Relaxed structures: Imm2 Cu2SnTe3(101) on Fm-3m Cu(111)

1 cell of Cu2SnTe3(101) on 9 of Cu(111), with [1-1-1] along [10-1]; the film is strained by +1.8% and +1.5% in the plane and −1.0% along its normal. The learned potential PET-MAD placed the film on the substrate, for up to three pairs of terminations. DFT then relaxed up to 6 Å on each side of the interface, with the rest of the substrate held and the rest of the film rigid, and the same atoms of each slab alone.

The interface (62 Cu, 4 Sn and 12 Te atoms), relaxed in r2SCAN+rVV10:
78
Lattice="7.5718 0 0 -3.7859 6.5574 0 0 0 38.4" pbc="T T F"
Cu 1.262 0.724 7.399
Cu 3.786 0.724 7.399
Cu 6.31 0.724 7.399
Cu 0.001 2.909 7.399
Cu 2.524 2.909 7.399
Cu 5.048 2.909 7.399
Cu -1.261 5.095 7.399
Cu 1.262 5.095 7.399
Cu 3.786 5.095 7.399
Cu 0 1.452 9.427
Cu 2.524 1.452 9.427
Cu 5.048 1.452 9.427
Cu -1.262 3.638 9.427
Cu 1.262 3.638 9.427
Cu 3.786 3.638 9.427
Cu -2.524 5.824 9.427
Cu 0 5.824 9.427
Cu 2.524 5.824 9.427
Cu 0.005 0.002 11.459
Cu 2.529 0.002 11.459
Cu 5.053 0.002 11.459
Cu -1.257 2.188 11.459
Cu 1.267 2.188 11.459
Cu 3.791 2.188 11.459
Cu -2.519 4.374 11.459
Cu 0.005 4.374 11.459
Cu 2.529 4.374 11.459
Cu 1.266 0.729 13.502
Cu 3.796 0.735 13.496
Cu 6.312 0.729 13.514
Cu 0.005 2.923 13.518
Cu 2.53 2.923 13.498
Cu 5.06 2.921 13.524
Cu -1.26 5.094 13.513
Cu 1.272 5.103 13.512
Cu 3.788 5.104 13.512
Cu 2.529 1.474 15.508
Cu 0.006 5.835 15.535
Cu -0.005 1.457 15.551
Cu 5.049 1.467 15.572
Cu -1.256 3.649 15.604
Cu 1.276 3.66 15.568
Cu 3.785 3.656 15.569
Cu -2.537 5.824 15.557
Cu 2.525 5.837 15.578
Cu 1.245 2.207 17.538
Cu -1.276 6.556 17.504
Cu -0.005 0.008 17.628
Cu 5.034 0.024 17.595
Cu 3.779 2.203 17.58
Cu 0.019 4.398 17.626
Cu 2.523 4.403 17.645
Cu 6.314 2.177 17.656
Cu -2.507 4.377 17.654
Sn 2.412 1.274 19.737
Cu -1.13 3.648 19.691
Cu 2.432 5.965 19.665
Te 3.859 3.82 20.151
Te -0.258 1.466 20.746
Te 0.124 5.63 20.762
Sn 3.663 3.489 23.172
Cu -0.117 1.434 23.33
Cu -0.001 5.754 23.343
Te -2.516 5.895 23.956
Te 5.07 1.246 24.192
Te 1.009 3.568 24.178
Cu 1.18 3.691 26.731
Cu 5.066 1.441 26.753
Sn -2.611 5.736 26.814
Te 2.559 1.589 27.459
Te -1.211 3.464 27.664
Te 2.289 5.81 27.659
Cu -1.309 3.616 30.242
Cu 2.457 5.808 30.241
Sn 2.475 1.448 30.355
Te -0.21 1.431 31.088
Te 3.817 3.772 31.085
Te 0.018 5.674 31.097

The strained slab of Imm2 Cu2SnTe3(101) alone (8 Cu, 4 Sn and 12 Te atoms), relaxed in r2SCAN+rVV10:
24
Lattice="7.5718 0 0 -3.7859 6.5574 0 0 0 25.6" pbc="T T F"
Sn 2.408 1.332 6.862
Cu -1.283 3.627 8.087
Te 3.763 3.682 8.127
Cu 2.45 5.839 8.085
Te -0.088 1.443 8.313
Te -0.039 5.789 8.325
Cu -0.107 1.46 10.875
Sn 3.666 3.528 10.937
Cu -0.011 5.792 10.888
Te -2.499 5.957 11.611
Te 5.066 1.272 11.825
Te 1.005 3.595 11.811
Cu 5.062 1.467 14.386
Cu 1.176 3.717 14.364
Sn -2.615 5.762 14.447
Te 2.556 1.615 15.092
Te -1.215 3.491 15.297
Te 2.285 5.836 15.292
Cu -1.313 3.642 17.875
Cu 2.454 5.834 17.874
Sn 2.471 1.474 17.988
Te -0.214 1.458 18.721
Te 3.813 3.798 18.719
Te 0.014 5.7 18.73
